Relaxed structures from a DFT study of Co(CO) adsorbed on Co/Si-terminated CoSi2(110)

They can include metastable forms and reference structures, such as a clean host or a free molecule. Learned potentials proposed many of the starting structures, and made any amorphous part.

A slab (CCo31OSi60), relaxed in rev-vdW-DF2 with the first 54 atoms held:
93
Lattice="11.3475 0 0 -3.7825 10.6985 0 0 0 25" pbc="T T F"
Co 0 0 6
Si 6.935 0.446 6
Si 9.456 1.337 6
Co 5.043 1.783 6
Si 0.63 2.229 6
Si 3.152 3.12 6
Co -1.261 3.566 6
Si 5.674 4.012 6
Si 8.195 4.904 6
Co 3.783 5.349 6
Si -0.63 5.795 6
Si 1.891 6.687 6
Co -2.522 7.132 6
Si 4.413 7.578 6
Si 6.935 8.47 6
Co 2.522 8.915 6
Si -1.891 9.361 6
Si 0.63 10.253 6
Si 1.261 0.446 7.891
Co 8.195 0.892 7.891
Si 3.783 1.337 7.891
Si 6.304 2.229 7.891
Co 1.891 2.675 7.891
Si 8.826 3.12 7.891
Si 0 4.012 7.891
Co 6.935 4.458 7.891
Si 2.522 4.904 7.891
Si 5.043 5.795 7.891
Co 0.63 6.241 7.891
Si 7.565 6.687 7.891
Si -1.261 7.578 7.891
Co 5.674 8.024 7.891
Si 1.261 8.47 7.891
Si 3.782 9.361 7.891
Co -0.63 9.807 7.891
Si 6.304 10.253 7.891
Co 0 0 9.783
Si 6.935 0.446 9.783
Si 9.456 1.337 9.783
Co 5.043 1.783 9.783
Si 0.63 2.229 9.783
Si 3.152 3.12 9.783
Co -1.261 3.566 9.783
Si 5.674 4.012 9.783
Si 8.195 4.904 9.783
Co 3.783 5.349 9.783
Si -0.63 5.795 9.783
Si 1.891 6.687 9.783
Co -2.522 7.132 9.783
Si 4.413 7.578 9.783
Si 6.935 8.47 9.783
Co 2.522 8.915 9.783
Si -1.891 9.361 9.783
Si 0.63 10.253 9.783
Co 1.9 2.679 11.605
Si 4.982 5.779 11.623
Co 0.63 6.241 11.612
Si 7.626 6.703 11.623
Co -0.639 9.802 11.605
Si 1.258 0.453 11.701
Co 8.195 0.892 11.68
Si 3.785 1.33 11.701
Si 6.29 2.231 11.696
Si 8.834 3.129 11.695
Si -0.001 4.008 11.698
Si 2.515 4.904 11.697
Si -1.254 7.578 11.697
Si 1.262 8.475 11.698
Si 3.774 9.352 11.695
Si 6.318 10.251 11.695
Co 6.911 4.514 11.75
Co 5.697 7.967 11.75
Si 6.887 0.43 13.513
Si 9.504 1.353 13.513
Si 5.577 3.927 13.534
Si 8.319 4.893 13.535
Co 3.794 5.358 13.537
Co 8.814 7.124 13.537
Si 4.289 7.589 13.535
Si 7.031 8.555 13.534
Co 0.02 0.032 13.579
Co 5.023 1.751 13.58
Si 0.718 2.262 13.561
Si 3.086 3.103 13.564
Co -1.226 3.556 13.581
Si -0.56 5.823 13.564
Si 1.821 6.659 13.564
Co 2.487 8.926 13.581
Si -1.825 9.379 13.564
Si 0.543 10.22 13.562
Co 6.304 6.242 13.766
C 6.304 6.241 15.512
O 6.304 6.241 16.666

A slab (CCo31OSi60), relaxed in rev-vdW-DF2 with the first 54 atoms held:
93
Lattice="11.3475 0 0 -3.7825 10.6985 0 0 0 25" pbc="T T F"
Co 0 0 6
Si 6.935 0.446 6
Si 9.456 1.337 6
Co 5.043 1.783 6
Si 0.63 2.229 6
Si 3.152 3.12 6
Co -1.261 3.566 6
Si 5.674 4.012 6
Si 8.195 4.904 6
Co 3.783 5.349 6
Si -0.63 5.795 6
Si 1.891 6.687 6
Co -2.522 7.132 6
Si 4.413 7.578 6
Si 6.935 8.47 6
Co 2.522 8.915 6
Si -1.891 9.361 6
Si 0.63 10.253 6
Si 1.261 0.446 7.891
Co 8.195 0.892 7.891
Si 3.783 1.337 7.891
Si 6.304 2.229 7.891
Co 1.891 2.675 7.891
Si 8.826 3.12 7.891
Si 0 4.012 7.891
Co 6.935 4.458 7.891
Si 2.522 4.904 7.891
Si 5.043 5.795 7.891
Co 0.63 6.241 7.891
Si 7.565 6.687 7.891
Si -1.261 7.578 7.891
Co 5.674 8.024 7.891
Si 1.261 8.47 7.891
Si 3.782 9.361 7.891
Co -0.63 9.807 7.891
Si 6.304 10.253 7.891
Co 0 0 9.783
Si 6.935 0.446 9.783
Si 9.456 1.337 9.783
Co 5.043 1.783 9.783
Si 0.63 2.229 9.783
Si 3.152 3.12 9.783
Co -1.261 3.566 9.783
Si 5.674 4.012 9.783
Si 8.195 4.904 9.783
Co 3.783 5.349 9.783
Si -0.63 5.795 9.783
Si 1.891 6.687 9.783
Co -2.522 7.132 9.783
Si 4.413 7.578 9.783
Si 6.935 8.47 9.783
Co 2.522 8.915 9.783
Si -1.891 9.361 9.783
Si 0.63 10.253 9.783
Co 8.187 0.887 11.605
Co 6.943 4.463 11.605
Si -1.322 7.562 11.624
Co 5.674 8.024 11.612
Si 1.322 8.486 11.624
Si 1.253 0.437 11.695
Si 3.796 1.336 11.695
Si 6.302 2.236 11.701
Co 1.891 2.675 11.68
Si 8.829 3.114 11.701
Si -0.014 4.014 11.696
Si 2.53 4.913 11.695
Si 5.042 5.79 11.698
Si 7.558 6.687 11.697
Si 3.789 9.361 11.697
Si 6.305 10.257 11.698
Co 0.607 6.298 11.751
Co -0.607 9.75 11.75
Si 0.583 2.213 13.513
Si 3.2 3.136 13.513
Si -0.727 5.71 13.534
Si 2.014 6.676 13.536
Co -2.51 7.141 13.537
Co 2.51 8.907 13.537
Si -2.016 9.372 13.534
Si 0.728 10.339 13.532
Co 11.313 0.011 13.58
Si 7.001 0.464 13.565
Si 9.369 1.305 13.561
Co 5.064 1.816 13.579
Co 10.066 3.534 13.579
Si 5.761 4.045 13.561
Si 8.129 4.886 13.564
Co 3.817 5.339 13.58
Si 4.483 7.606 13.564
Si 6.864 8.441 13.564
Co -0.001 8.028 13.766
C -0.003 8.034 15.512
O -0.006 8.044 16.666

A slab (CCo31OSi60), relaxed in rev-vdW-DF2 with the first 54 atoms held:
93
Lattice="11.3475 0 0 -3.7825 10.6985 0 0 0 25" pbc="T T F"
Co 0 0 6
Si 6.935 0.446 6
Si 9.456 1.337 6
Co 5.043 1.783 6
Si 0.63 2.229 6
Si 3.152 3.12 6
Co -1.261 3.566 6
Si 5.674 4.012 6
Si 8.195 4.904 6
Co 3.783 5.349 6
Si -0.63 5.795 6
Si 1.891 6.687 6
Co -2.522 7.132 6
Si 4.413 7.578 6
Si 6.935 8.47 6
Co 2.522 8.915 6
Si -1.891 9.361 6
Si 0.63 10.253 6
Si 1.261 0.446 7.891
Co 8.195 0.892 7.891
Si 3.783 1.337 7.891
Si 6.304 2.229 7.891
Co 1.891 2.675 7.891
Si 8.826 3.12 7.891
Si 0 4.012 7.891
Co 6.935 4.458 7.891
Si 2.522 4.904 7.891
Si 5.043 5.795 7.891
Co 0.63 6.241 7.891
Si 7.565 6.687 7.891
Si -1.261 7.578 7.891
Co 5.674 8.024 7.891
Si 1.261 8.47 7.891
Si 3.782 9.361 7.891
Co -0.63 9.807 7.891
Si 6.304 10.253 7.891
Co 0 0 9.783
Si 6.935 0.446 9.783
Si 9.456 1.337 9.783
Co 5.043 1.783 9.783
Si 0.63 2.229 9.783
Si 3.152 3.12 9.783
Co -1.261 3.566 9.783
Si 5.674 4.012 9.783
Si 8.195 4.904 9.783
Co 3.783 5.349 9.783
Si -0.63 5.795 9.783
Si 1.891 6.687 9.783
Co -2.522 7.132 9.783
Si 4.413 7.578 9.783
Si 6.935 8.47 9.783
Co 2.522 8.915 9.783
Si -1.891 9.361 9.783
Si 0.63 10.253 9.783
Si 1.2 0.429 11.624
Co 8.195 0.892 11.612
Si 3.844 1.354 11.624
Co 6.926 4.453 11.605
Co 5.683 8.028 11.605
Si 6.311 2.228 11.697
Si 8.827 3.125 11.698
Si -0.009 4.003 11.695
Si 2.536 4.902 11.696
Si 5.04 5.802 11.701
Co 0.63 6.241 11.679
Si 7.568 6.679 11.701
Si -1.275 7.579 11.696
Si 1.269 8.478 11.695
Si 3.781 9.356 11.698
Si 6.297 10.253 11.697
Co 1.915 2.618 11.75
Co -0.654 9.863 11.75
Co 0.011 0.008 13.537
Co 5.032 1.774 13.537
Si 0.506 2.239 13.534
Si 3.249 3.206 13.534
Si -0.677 5.78 13.514
Si 1.938 6.702 13.514
Si -1.989 9.275 13.533
Si 0.754 10.242 13.535
Si 7.004 0.474 13.564
Si 9.386 1.309 13.564
Co 10.051 3.577 13.581
Si 5.74 4.029 13.565
Si 8.107 4.87 13.562
Co 3.803 5.382 13.58
Co 8.806 7.099 13.579
Si 4.501 7.611 13.561
Si 6.869 8.451 13.565
Co 2.556 8.905 13.581
Co 2.521 0.891 13.766
C 2.52 0.888 15.512
O 2.519 0.885 16.666
